Relaxed surfaces of Zr2Ni3P3 (Pnma)

Miller indices refer to the conventional cell with roughly a = 12.3 Å, b = 3.6 Å, c = 10.0 Å. A slab's termination, or an adsorbate's site, needn't be the most stable one. Unless it was free, the lattice is the bulk crystal's, which may come from another functional.

A (001) slab (12 Ni, 12 P and 8 Zr atoms), relaxed in RPBE:
32
Lattice="3.6546 0 0 0 12.4451 0 0 0 24.0171" pbc="T T F"
P 2.741 10.778 7.438
Zr 0.914 8.957 7.943
P 0.914 4.988 7.979
Ni 2.741 6.388 8.114
Ni 0.914 2.743 8.426
Zr 0.914 12.321 8.576
P 2.741 1.77 9.139
Ni 2.741 4.146 9.286
P 2.741 8.026 9.649
Ni 2.741 10.405 9.743
Zr 0.914 6.166 10.4
Ni 0.914 8.975 10.683
Ni 2.741 0.273 10.985
P 0.914 11.225 10.978
Zr 0.914 2.59 11.212
P 2.741 4.61 11.456
P 0.914 7.835 12.561
Zr 2.741 9.855 12.805
P 2.741 1.22 13.039
Ni 0.914 12.172 13.032
Ni 2.741 3.47 13.334
Zr 2.741 6.279 13.617
Ni 0.914 2.04 14.274
P 0.914 4.419 14.368
Ni 0.914 8.299 14.732
P 0.914 10.676 14.879
Zr 2.741 0.124 15.441
Ni 2.741 9.702 15.591
Ni 0.914 6.057 15.903
P 2.741 7.457 16.039
Zr 2.741 3.489 16.074
P 0.914 1.667 16.579

A (001) slab with H added as an adsorbate (1 H, 24 Ni, 24 P and 16 Zr atoms), relaxed in RPBE with the first 40 atoms held:
65
Lattice="7.3093 0 0 0 12.4451 0 0 0 24.0171" pbc="T T F"
P 2.741 10.778 6.188
P 6.396 10.778 6.188
P 0.914 4.988 6.729
P 4.568 4.988 6.729
Zr 0.914 8.957 6.693
Zr 4.568 8.957 6.693
Ni 2.741 6.388 6.864
Ni 6.396 6.388 6.864
Ni 0.914 2.743 7.176
Ni 4.568 2.743 7.176
Zr 0.914 12.321 7.326
Zr 4.568 12.321 7.326
P 2.741 1.77 7.889
P 6.396 1.77 7.889
Ni 2.741 4.146 8.036
Ni 6.396 4.146 8.036
P 2.741 8.026 8.399
P 6.396 8.026 8.399
Ni 2.741 10.405 8.493
Ni 6.396 10.405 8.493
Zr 0.914 6.166 9.15
Zr 4.568 6.166 9.15
Ni 0.914 8.975 9.433
Ni 4.568 8.975 9.433
Ni 2.741 0.273 9.735
Ni 6.396 0.273 9.735
P 0.914 11.225 9.728
P 4.568 11.225 9.728
Zr 0.914 2.59 9.962
Zr 4.568 2.59 9.962
P 2.741 4.61 10.206
P 6.396 4.61 10.206
P 0.914 7.835 11.311
P 4.568 7.835 11.311
Zr 2.741 9.855 11.555
Zr 6.396 9.855 11.555
P 2.741 1.22 11.789
P 6.396 1.22 11.789
Ni 0.914 12.172 11.782
Ni 4.568 12.172 11.782
Ni 2.751 3.467 12.074
Ni 6.386 3.467 12.074
Zr 2.737 6.277 12.371
Zr 6.399 6.277 12.371
Ni 0.914 2.037 13.01
Ni 4.568 2.047 13.015
P 0.914 4.412 13.023
P 4.568 4.411 13.143
Ni 0.913 8.227 13.527
Ni 4.568 8.32 13.475
P 0.914 10.685 13.621
P 4.568 10.678 13.64
Zr 2.76 0.148 14.196
Zr 6.377 0.148 14.195
Ni 2.724 9.704 14.33
Ni 6.412 9.704 14.33
Ni 4.568 6.092 14.61
Ni 0.914 5.988 14.745
Zr 2.654 3.551 14.847
Zr 6.483 3.553 14.848
P 2.745 7.466 14.797
P 6.391 7.465 14.797
P 0.914 1.651 15.313
P 4.569 1.737 15.321
H 0.914 4.758 15.84

A (001) slab with OH added as an adsorbate (1 H, 24 Ni, 1 O, 24 P and 16 Zr atoms), relaxed in RPBE with the first 40 atoms held:
66
Lattice="7.3093 0 0 0 12.4451 0 0 0 24.0171" pbc="T T F"
P 2.741 10.778 6.188
P 6.396 10.778 6.188
P 0.914 4.988 6.729
P 4.568 4.988 6.729
Zr 0.914 8.957 6.693
Zr 4.568 8.957 6.693
Ni 2.741 6.388 6.864
Ni 6.396 6.388 6.864
Ni 0.914 2.743 7.176
Ni 4.568 2.743 7.176
Zr 0.914 12.321 7.326
Zr 4.568 12.321 7.326
P 2.741 1.77 7.889
P 6.396 1.77 7.889
Ni 2.741 4.146 8.036
Ni 6.396 4.146 8.036
P 2.741 8.026 8.399
P 6.396 8.026 8.399
Ni 2.741 10.405 8.493
Ni 6.396 10.405 8.493
Zr 0.914 6.166 9.15
Zr 4.568 6.166 9.15
Ni 0.914 8.975 9.433
Ni 4.568 8.975 9.433
Ni 2.741 0.273 9.735
Ni 6.396 0.273 9.735
P 0.914 11.225 9.728
P 4.568 11.225 9.728
Zr 0.914 2.59 9.962
Zr 4.568 2.59 9.962
P 2.741 4.61 10.206
P 6.396 4.61 10.206
P 0.914 7.835 11.311
P 4.568 7.835 11.311
Zr 2.741 9.855 11.555
Zr 6.396 9.855 11.555
P 2.741 1.22 11.789
P 6.396 1.22 11.789
Ni 0.914 12.172 11.782
Ni 4.568 12.172 11.782
Ni 2.741 3.479 12.097
Ni 6.396 3.481 12.093
Zr 2.741 6.276 12.374
Zr 6.396 6.275 12.374
Ni 0.905 2.025 13.011
Ni 4.578 2.025 13.011
P 0.933 4.391 13.163
P 4.551 4.392 13.161
Ni 0.911 8.321 13.473
Ni 4.572 8.321 13.473
P 0.914 10.675 13.619
P 4.569 10.676 13.619
Zr 2.742 0.124 14.19
Zr 6.397 0.11 14.18
Ni 2.741 9.713 14.329
Ni 6.396 9.713 14.343
Ni 0.886 6.094 14.61
Ni 4.597 6.095 14.608
Zr 6.396 3.425 14.824
P 2.741 7.483 14.773
P 6.396 7.489 14.79
Zr 2.744 3.519 15.064
P 0.908 1.622 15.319
P 4.577 1.619 15.319
O 2.754 4.353 16.84
H 2.753 5.225 17.255

A (001) slab with OH added as an adsorbate (1 H, 24 Ni, 1 O, 24 P and 16 Zr atoms), relaxed in RPBE with the first 40 atoms held:
66
Lattice="7.3093 0 0 0 12.4451 0 0 0 24.0171" pbc="T T F"
P 2.741 10.778 6.188
P 6.396 10.778 6.188
P 0.914 4.988 6.729
P 4.568 4.988 6.729
Zr 0.914 8.957 6.693
Zr 4.568 8.957 6.693
Ni 2.741 6.388 6.864
Ni 6.396 6.388 6.864
Ni 0.914 2.743 7.176
Ni 4.568 2.743 7.176
Zr 0.914 12.321 7.326
Zr 4.568 12.321 7.326
P 2.741 1.77 7.889
P 6.396 1.77 7.889
Ni 2.741 4.146 8.036
Ni 6.396 4.146 8.036
P 2.741 8.026 8.399
P 6.396 8.026 8.399
Ni 2.741 10.405 8.493
Ni 6.396 10.405 8.493
Zr 0.914 6.166 9.15
Zr 4.568 6.166 9.15
Ni 0.914 8.975 9.433
Ni 4.568 8.975 9.433
Ni 2.741 0.273 9.735
Ni 6.396 0.273 9.735
P 0.914 11.225 9.728
P 4.568 11.225 9.728
Zr 0.914 2.59 9.962
Zr 4.568 2.59 9.962
P 2.741 4.61 10.206
P 6.396 4.61 10.206
P 0.914 7.835 11.311
P 4.568 7.835 11.311
Zr 2.741 9.855 11.555
Zr 6.396 9.855 11.555
P 2.741 1.22 11.789
P 6.396 1.22 11.789
Ni 0.914 12.172 11.782
Ni 4.568 12.172 11.782
Ni 2.746 3.476 12.093
Ni 6.39 3.476 12.093
Zr 2.74 6.28 12.379
Zr 6.396 6.28 12.379
Ni 0.914 2.017 13
Ni 4.568 2.049 13.017
P 0.914 4.403 13.069
P 4.568 4.401 13.172
Ni 0.914 8.288 13.491
Ni 4.568 8.319 13.467
P 0.914 10.678 13.615
P 4.568 10.678 13.632
Zr 2.77 0.133 14.179
Zr 6.367 0.133 14.179
Ni 2.734 9.714 14.338
Ni 6.402 9.714 14.338
Ni 4.568 6.083 14.643
Ni 0.914 6.124 14.687
P 2.768 7.495 14.805
P 6.369 7.495 14.805
Zr 2.618 3.546 14.907
Zr 6.518 3.546 14.907
P 0.914 1.579 15.298
P 4.568 1.738 15.328
O 0.915 4.615 16.14
H 0.915 4.944 17.053

A (001) slab with OH added as an adsorbate (1 H, 24 Ni, 1 O, 24 P and 16 Zr atoms), relaxed in RPBE with the first 32 atoms held:
66
Lattice="7.3093 0 0 0 12.4451 0 0 0 24.0171" pbc="T T F"
P 2.741 10.778 6.188
P 6.396 10.778 6.188
P 0.914 4.988 6.729
P 4.568 4.988 6.729
Zr 0.914 8.957 6.693
Zr 4.568 8.957 6.693
Ni 2.741 6.388 6.864
Ni 6.396 6.388 6.864
Ni 0.914 2.743 7.176
Ni 4.568 2.743 7.176
Zr 0.914 12.321 7.326
Zr 4.568 12.321 7.326
P 2.741 1.77 7.889
P 6.396 1.77 7.889
Ni 2.741 4.146 8.036
Ni 6.396 4.146 8.036
P 2.741 8.026 8.399
P 6.396 8.026 8.399
Ni 2.741 10.405 8.493
Ni 6.396 10.405 8.493
Zr 0.914 6.166 9.15
Zr 4.568 6.166 9.15
Ni 0.914 8.975 9.433
Ni 4.568 8.975 9.433
Ni 2.741 0.273 9.735
Ni 6.396 0.273 9.735
P 0.914 11.225 9.728
P 4.568 11.225 9.728
Zr 0.914 2.59 9.962
Zr 4.568 2.59 9.962
P 2.741 4.61 10.206
P 6.396 4.61 10.206
P 0.912 7.827 11.303
P 4.57 7.827 11.303
Zr 2.741 9.848 11.546
Zr 6.396 9.855 11.541
P 2.741 1.246 11.782
P 6.396 1.234 11.776
Ni 0.919 12.177 11.766
Ni 4.563 12.177 11.766
Ni 2.741 3.493 12.103
Ni 6.395 3.488 12.099
Zr 2.741 6.28 12.374
Zr 6.396 6.276 12.374
Ni 0.903 2.032 13.007
Ni 4.579 2.031 13.006
P 0.933 4.397 13.169
P 4.549 4.397 13.169
Ni 0.911 8.327 13.462
Ni 4.571 8.327 13.462
P 0.915 10.681 13.603
P 4.567 10.68 13.603
Zr 2.741 0.128 14.178
Zr 6.395 0.115 14.165
Ni 2.741 9.718 14.32
Ni 6.396 9.72 14.328
Ni 0.885 6.105 14.611
Ni 4.597 6.105 14.61
Zr 6.395 3.428 14.829
P 2.741 7.49 14.77
P 6.396 7.499 14.784
Zr 2.741 3.518 15.07
P 0.904 1.621 15.313
P 4.577 1.621 15.313
O 2.741 4.348 16.849
H 2.74 5.215 17.276
